Relaxed point defects in Hg2GeTe4 (I-42m)

Each is one defect in a periodic cell, named by the atoms that it adds and removes. Nearby atoms may have rearranged, and its site needn't be the most stable one. Unless it was free, the lattice is the bulk crystal's, which may come from another functional.

One Ge vacancy (Ge8Hg18Te36), relaxed in r2SCAN+rVV10:
62
Lattice="0 0 -11.5749 9.6201 -9.6201 -5.7874 -19.2403 0 11.5749" pbc="T T T"
Te 8.621 -8.621 -15.831
Hg 6.459 -9.581 -14.299
Te 4.705 -7.981 -12.851
Ge 6.315 -6.315 -11.673
Te 7.944 -7.944 -10.555
Te 1.598 -8.019 -10.393
Te 4.73 -4.73 -10.372
Te -1.589 -4.66 -10.348
Te 0.999 -0.999 -10.044
Hg 3.311 -6.52 -8.719
Hg -3.1 -6.309 -8.643
Hg 0.039 -3.161 -8.512
Te 1.639 -4.915 -7.063
Te -1.601 -8.022 -6.969
Te 4.96 -8.032 -7.015
Te -4.89 -4.89 -6.99
Te -1.676 -1.676 -6.807
Ge 3.305 -3.305 -5.885
Ge -3.305 -3.305 -5.689
Te 1.676 -1.676 -4.767
Te -4.96 -8.032 -4.56
Te 1.601 -8.022 -4.606
Te -8.032 -4.96 -4.56
Te 4.89 -4.89 -4.585
Te -11.219 -1.601 -4.606
Te -1.639 -4.915 -4.512
Te -4.915 -1.639 -4.512
Hg -0.039 -3.161 -3.063
Hg -3.161 -0.039 -3.063
Hg -3.311 -6.52 -2.856
Hg 3.1 -6.309 -2.932
Hg -6.52 -3.311 -2.856
Hg -12.931 -3.1 -2.932
Hg -9.62 0 -2.894
Hg -9.659 -6.459 -2.724
Te -0.999 -0.999 -1.531
Te -11.26 -4.705 -1.276
Te -1.598 -8.019 -1.182
Te -4.73 -4.73 -1.202
Te 1.589 -4.66 -1.227
Te -14.581 -1.589 -1.227
Te -8.019 -1.598 -1.182
Te -7.944 -7.944 -1.02
Ge 0 -6.323 0
Ge -12.917 0 0
Ge -6.323 0 0
Ge -6.315 -6.315 0.098
Te -11.221 -1.598 1.182
Te -4.66 -1.589 1.227
Te -4.705 -7.981 1.276
Te -7.981 -4.705 1.276
Hg -6.459 -9.581 2.724
Hg -9.581 -6.459 2.724
Hg -12.72 -3.311 2.856
Hg -6.309 -3.1 2.932
Hg -9.62 0 2.894
Hg -16.079 -0.039 3.063
Te -8.621 -8.621 4.256
Te -14.325 -1.639 4.512
Te -11.209 -4.96 4.56
Te -8.022 -1.601 4.606
Ge -9.62 -3.297 5.787
